Relaxed crystal structures

Li3TiIn4 (P4/mmm), relaxed in r2SCAN:
{"group": "P4/mmm", "cell": {"a": 3.197, "c": 14.888}, "sites": [["Li", "1a", 0, 0, 0], ["Li", "2g", 0, 0, 0.2505], ["Ti", "1b", 0, 0, 0.5], ["In", "2h", 0.5, 0.5, 0.1286], ["In", "2h", 0.5, 0.5, 0.371]]}

Li3Ni2Al3 (P-62m), relaxed in r2SCAN:
{"group": "P-62m", "cell": {"a": 6.88, "c": 2.674}, "sites": [["Li", "3f", 0.2295, 0, 0], ["Ni", "2c", "1/3", "2/3", 0], ["Al", "3g", 0.579, 0, 0.5]]}

Li2LaAu (Pmmn), relaxed in r2SCAN:
{"group": "Pmmn", "origin": 2, "cell": {"a": 4.846, "b": 5.714, "c": 6.583}, "sites": [["Li", "4e", 0.25, 0.0092, 0.0947], ["La", "2a", 0.25, 0.25, 0.5723], ["Au", "2b", 0.25, 0.75, 0.7443]]}
